Relaxed structures: Pcca BiGaO3(100) on Cmc21 Si2N2O(110)

1 cell of BiGaO3(100) on 2 of Si2N2O(110), with [010] along [1-10]; the film is strained by +1.4% and −1.8% in the plane and +0.2% along its normal. The learned potential PET-MAD placed the film on the substrate, for up to three pairs of terminations. DFT then relaxed up to 6 Å on each side of the interface, with the rest of the substrate held and the rest of the film rigid, and the same atoms of each slab alone.

The strained slab of Pcca BiGaO3(100) alone (14 Bi, 14 Ga and 42 O atoms), relaxed in r2SCAN+rVV10:
70
Lattice="0 5.2174 0 -9.6977 0 0 0 0 32" pbc="T T F"
Bi -1.671 2.564 6.829
O -0.238 1.12 6.962
O -5.459 4.443 7.114
O -3.03 1.126 7.283
Bi -6.884 3.208 7.878
Ga -4.464 0.384 8.1
Ga -0.334 0.212 8.533
O -0.736 3.623 8.553
O -5.544 1.804 8.66
O -8.477 0.714 9.393
O -3.947 4.747 9.66
O -1.452 1.087 9.805
O -6.638 3.864 9.896
Bi -0.101 2.61 10.62
Bi -4.888 2.749 10.648
Ga -2.591 0.025 10.793
Ga -7.422 0.095 10.762
O -1.802 3.688 11.401
O -6.499 1.476 11.535
O -8.456 4.511 12.071
O -3.444 0.837 12.202
O -0.627 1.478 12.574
O -5.465 3.881 12.582
Ga -9.464 0.073 13.413
Ga -4.614 0.072 13.426
Bi -7.088 2.669 13.42
Bi -2.238 2.667 13.419
O -5.469 1.483 14.261
O -0.611 3.877 14.256
O -8.393 0.811 14.757
O -3.57 4.567 14.798
O -1.642 1.493 15.295
O -6.488 3.894 15.289
Ga -7.346 0.087 16.126
Ga -2.498 0.087 16.14
Bi -4.869 2.709 16.131
Bi -0.02 2.709 16.134
O -6.495 1.497 16.968
O -1.641 3.893 16.973
O -3.541 0.811 17.511
O -8.418 4.568 17.468
O -0.627 1.478 18
O -5.465 3.881 18.008
Ga -9.464 0.073 18.84
Bi -7.088 2.669 18.846
Bi -2.238 2.667 18.846
Ga -4.614 0.072 18.853
O -5.469 1.483 19.688
O -0.611 3.877 19.682
O -3.441 4.518 20.096
O -8.445 0.829 20.199
O -6.425 3.944 20.652
O -1.726 1.582 20.861
Ga -7.33 0.066 21.492
Ga -2.573 0.08 21.532
Bi -9.63 2.639 21.545
Bi -4.867 2.647 21.618
O -6.726 1.622 22.326
O -3.969 0.688 22.587
O -1.494 4.163 22.622
O -8.33 4.446 22.799
O -0.24 1.683 23.522
O -5.403 3.576 23.623
Ga -0.093 5.118 23.692
Ga -4.608 5.19 24.199
Bi -7.039 2.429 24.341
Bi -2.016 3.088 24.746
O -5.845 0.95 25.074
O -3.116 4.781 25.13
O -0.327 4.153 25.201
